Relaxed structures: R-3c Cr2O3(0001) on P63/mmc MoSe2(0001)

3 cells of Cr2O3(0001) on 7 of MoSe2(0001), with [1-100] along [5-4-10]; the film is strained by +2.3% and +2.3% in the plane and −1.5% along its normal. The learned potential PET-MAD placed the film on the substrate, for up to three pairs of terminations. DFT then relaxed up to 6 Å on each side of the interface, with the rest of the substrate held and the rest of the film rigid, and the same atoms of each slab alone.

The interface (48 Cr, 28 Mo, 72 O and 56 Se atoms), relaxed in r2SCAN+rVV10:
204
Lattice="-1.655 8.5995 0 -6.6199 -5.733 0 0 0 56" pbc="T T F"
Se -6.615 -1.911 7.076
Se -3.305 -1.911 7.076
Se -4.96 0.955 7.076
Se -1.65 0.955 7.076
Se -6.615 3.822 7.076
Se -3.305 3.822 7.076
Se -1.65 6.688 7.076
Mo -6.617 -3.823 8.731
Mo -4.962 -0.956 8.731
Mo -1.652 -0.956 8.731
Mo -6.617 1.91 8.731
Mo -3.307 1.91 8.731
Mo -4.962 4.777 8.731
Mo -1.652 4.777 8.731
Se -6.617 -1.912 10.38
Se -3.307 -1.912 10.38
Se -4.962 0.954 10.38
Se -1.653 0.954 10.38
Se -6.617 3.821 10.38
Se -3.308 3.821 10.38
Se -1.653 6.687 10.38
Se -6.62 -3.822 13.665
Se -4.965 -0.955 13.665
Se -1.655 -0.956 13.665
Se -6.62 1.911 13.665
Se -3.31 1.911 13.665
Se -4.965 4.777 13.665
Se -1.655 4.777 13.665
Mo -6.62 -1.911 15.324
Mo -3.31 -1.911 15.324
Mo -4.965 0.956 15.324
Mo -1.655 0.955 15.324
Mo -6.62 3.822 15.324
Mo -3.31 3.822 15.324
Mo -1.655 6.689 15.324
Se -6.62 -3.822 16.983
Se -4.965 -0.955 16.983
Se -1.655 -0.956 16.983
Se -6.62 1.911 16.983
Se -3.31 1.911 16.983
Se -4.965 4.777 16.983
Se -1.655 4.777 16.983
Se -6.62 -1.911 20.228
Se -3.31 -1.911 20.228
Se -4.965 0.956 20.228
Se -1.655 0.955 20.228
Se -6.62 3.822 20.228
Se -3.31 3.822 20.228
Se -1.655 6.689 20.228
Mo -6.62 -3.822 21.887
Mo -4.965 -0.955 21.887
Mo -1.655 -0.956 21.887
Mo -6.62 1.911 21.887
Mo -3.31 1.911 21.887
Mo -4.965 4.777 21.887
Mo -1.655 4.777 21.887
Se -6.62 -1.911 23.546
Se -3.31 -1.911 23.546
Se -4.965 0.956 23.546
Se -1.655 0.955 23.546
Se -6.62 3.822 23.546
Se -3.31 3.822 23.546
Se -1.655 6.689 23.546
Se -6.612 -3.819 26.796
Se -4.952 -0.957 26.798
Se -1.647 -0.951 26.803
Se -6.614 1.911 26.8
Se -3.307 1.911 26.799
Se -4.955 4.778 26.802
Se -1.649 4.781 26.807
Mo -6.603 -1.913 28.453
Mo -3.302 -1.911 28.461
Mo -4.961 0.951 28.458
Mo -1.649 0.961 28.456
Mo -6.614 3.823 28.452
Mo -3.31 3.813 28.458
Mo -1.648 6.699 28.46
Se -6.607 -3.816 30.119
Se -4.954 -0.959 30.119
Se -1.653 -0.938 30.117
Se -6.612 1.921 30.123
Se -3.312 1.898 30.12
Se -4.96 4.768 30.123
Se -1.645 4.777 30.097
Cr -6.374 3.903 32.725
Cr -3.062 0.081 32.783
Cr -1.421 4.85 32.823
O -6.409 -5.092 33.241
O -4.22 -3.037 33.239
O -6.839 -2.157 33.233
O -7.52 0.79 33.237
O -2.541 1.74 33.248
O -5.197 2.625 33.228
O -3.13 4.465 33.229
O -1.893 -1.2 33.266
O -4.757 -0.299 33.253
Cr -5.827 1.041 34.187
Cr -0.85 1.984 34.189
Cr -4.183 5.807 34.191
Cr -5.275 -1.836 34.423
Cr -3.626 2.945 34.418
Cr -1.96 7.723 34.428
O -5.95 -3.43 35.441
O -3.556 -1.623 35.443
O -6.324 -0.446 35.435
O -1.353 0.508 35.44
O -4.297 1.348 35.438
O -6.862 2.203 35.44
O -1.896 3.159 35.432
O -4.669 4.325 35.438
O -2.644 6.118 35.435
Cr -3.069 0.078 36.344
Cr -6.379 3.899 36.346
Cr -1.414 4.854 36.344
Cr -5.828 1.033 36.742
Cr -0.862 1.989 36.743
Cr -4.173 5.809 36.744
O -6.245 -4.991 37.647
O -4.216 -3.237 37.646
O -7.021 -2.051 37.646
O -2.056 -1.096 37.646
O -4.59 -0.213 37.647
O -7.526 0.585 37.646
O -2.561 1.541 37.646
O -5.366 2.726 37.646
O -2.935 4.564 37.647
Cr -5.276 -1.834 38.566
Cr -3.621 2.944 38.566
Cr -1.966 7.721 38.566
Cr -3.069 0.077 38.963
Cr -6.379 3.899 38.963
Cr -1.414 4.854 38.963
O -5.784 -3.297 39.883
O -3.754 -1.543 39.883
O -6.288 -0.661 39.882
O -1.323 0.294 39.882
O -4.129 1.48 39.883
O -7.064 2.279 39.883
O -2.099 3.234 39.883
O -4.633 4.116 39.882
O -2.474 6.258 39.883
Cr -5.827 1.033 40.805
Cr -0.862 1.988 40.805
Cr -4.172 5.81 40.805
Cr -5.276 -1.834 41.2
Cr -3.621 2.943 41.2
Cr -1.966 7.721 41.2
O -6.47 -4.918 42.122
O -4.039 -3.08 42.123
O -6.974 -2.281 42.122
O -2.009 -1.326 42.122
O -4.815 -0.14 42.122
O -7.349 0.742 42.123
O -2.384 1.698 42.123
O -5.319 2.496 42.122
O -3.16 4.637 42.122
Cr -3.069 0.077 43.042
Cr -6.379 3.899 43.042
Cr -1.414 4.855 43.042
Cr -5.827 1.032 43.439
Cr -0.862 1.988 43.439
Cr -4.172 5.809 43.439
O -5.737 -3.528 44.358
O -3.577 -1.386 44.359
O -6.512 -0.588 44.359
O -1.548 0.368 44.359
O -4.082 1.25 44.358
O -6.887 2.436 44.359
O -1.922 3.391 44.359
O -4.858 4.19 44.359
O -2.427 6.027 44.358
Cr -5.276 -1.833 45.167
Cr -3.621 2.944 45.167
Cr -1.966 7.722 45.167
Cr -3.069 0.077 45.769
Cr -6.379 3.899 45.769
Cr -1.414 4.855 45.769
O -6.419 -5.137 46.598
O -4.253 -3.014 46.598
O -6.807 -2.13 46.598
O -1.842 -1.175 46.598
O -4.764 -0.36 46.598
O -7.563 0.808 46.598
O -2.598 1.764 46.598
O -5.152 2.647 46.598
O -3.109 4.418 46.598
Cr -5.827 1.031 47.583
Cr -0.862 1.987 47.583
Cr -4.172 5.809 47.583
Cr -5.275 -1.836 47.945
Cr -3.62 2.942 47.945
Cr -1.965 7.719 47.945
O -5.935 -3.396 48.808
O -3.593 -1.623 48.805
O -6.298 -0.484 48.808
O -1.333 0.472 48.808
O -4.28 1.382 48.808
O -6.903 2.199 48.805
O -1.938 3.154 48.805
O -4.643 4.294 48.808
O -2.625 6.159 48.808
Cr -3.068 0.078 48.917
Cr -6.378 3.9 48.917
Cr -1.413 4.856 48.917

The strained slab of R-3c Cr2O3(0001) alone (48 Cr and 72 O atoms), relaxed in r2SCAN+rVV10:
120
Lattice="-1.655 8.5995 0 -6.6199 -5.733 0 0 0 30.24" pbc="T T F"
Cr -3.076 0.075 6.976
Cr -6.386 3.897 6.976
Cr -1.421 4.852 6.976
O -6.444 -5.096 7.348
O -4.215 -3.022 7.348
O -6.843 -2.168 7.348
O -1.878 -1.212 7.348
O -4.789 -0.318 7.348
O -7.524 0.8 7.348
O -2.56 1.756 7.348
O -5.189 2.61 7.348
O -3.134 4.459 7.348
Cr -5.834 1.03 8.3
Cr -0.869 1.986 8.3
Cr -4.179 5.808 8.3
Cr -5.282 -1.836 8.543
Cr -3.627 2.942 8.543
Cr -1.972 7.719 8.543
O -5.958 -3.438 9.552
O -3.557 -1.618 9.552
O -6.333 -0.45 9.552
O -1.368 0.505 9.552
O -4.303 1.339 9.552
O -6.867 2.204 9.552
O -1.902 3.159 9.552
O -4.678 4.327 9.552
O -2.648 6.117 9.552
Cr -3.076 0.076 10.465
Cr -6.386 3.898 10.465
Cr -1.421 4.853 10.465
Cr -5.835 1.031 10.857
Cr -0.87 1.987 10.857
Cr -4.18 5.809 10.857
O -6.252 -4.992 11.764
O -4.223 -3.238 11.764
O -7.028 -2.052 11.764
O -2.064 -1.097 11.764
O -4.597 -0.214 11.764
O -7.533 0.584 11.764
O -2.568 1.539 11.764
O -5.373 2.725 11.764
O -2.942 4.563 11.764
Cr -5.283 -1.835 12.684
Cr -3.628 2.942 12.684
Cr -1.973 7.72 12.684
Cr -3.076 0.075 13.08
Cr -6.386 3.897 13.08
Cr -1.421 4.853 13.08
O -5.791 -3.298 14.001
O -3.761 -1.545 14.001
O -6.296 -0.662 14
O -1.331 0.293 14
O -4.136 1.479 14.001
O -7.071 2.277 14.001
O -2.106 3.233 14.001
O -4.641 4.115 14
O -2.481 6.257 14.001
Cr -5.834 1.031 14.923
Cr -0.869 1.987 14.923
Cr -4.179 5.809 14.923
Cr -5.283 -1.835 15.317
Cr -3.628 2.942 15.317
Cr -1.973 7.72 15.317
O -6.477 -4.919 16.239
O -4.046 -3.081 16.24
O -6.981 -2.283 16.24
O -2.016 -1.327 16.24
O -4.822 -0.141 16.239
O -7.356 0.741 16.24
O -2.391 1.697 16.24
O -5.326 2.495 16.24
O -3.167 4.636 16.239
Cr -3.076 0.076 17.16
Cr -6.386 3.898 17.16
Cr -1.421 4.853 17.16
Cr -5.834 1.031 17.556
Cr -0.869 1.986 17.556
Cr -4.179 5.808 17.556
O -5.744 -3.529 18.476
O -3.584 -1.387 18.477
O -6.52 -0.589 18.477
O -1.555 0.366 18.477
O -4.089 1.249 18.476
O -6.894 2.435 18.477
O -1.929 3.39 18.477
O -4.865 4.188 18.477
O -2.434 6.026 18.476
Cr -5.283 -1.835 19.285
Cr -3.628 2.943 19.285
Cr -1.973 7.72 19.285
Cr -3.076 0.076 19.887
Cr -6.386 3.898 19.887
Cr -1.421 4.853 19.887
O -6.426 -5.139 20.716
O -4.26 -3.015 20.716
O -6.814 -2.132 20.716
O -1.849 -1.176 20.716
O -4.772 -0.361 20.716
O -7.57 0.807 20.716
O -2.605 1.762 20.716
O -5.159 2.646 20.716
O -3.117 4.416 20.716
Cr -5.834 1.03 21.7
Cr -0.869 1.986 21.7
Cr -4.179 5.808 21.7
Cr -5.282 -1.837 22.063
Cr -3.628 2.941 22.063
Cr -1.973 7.718 22.063
O -5.942 -3.397 22.925
O -3.6 -1.625 22.922
O -6.305 -0.485 22.926
O -1.34 0.47 22.926
O -4.287 1.38 22.925
O -6.91 2.197 22.922
O -1.945 3.153 22.922
O -4.65 4.293 22.926
O -2.632 6.158 22.925
Cr -3.075 0.077 23.035
Cr -6.385 3.899 23.035
Cr -1.42 4.854 23.035
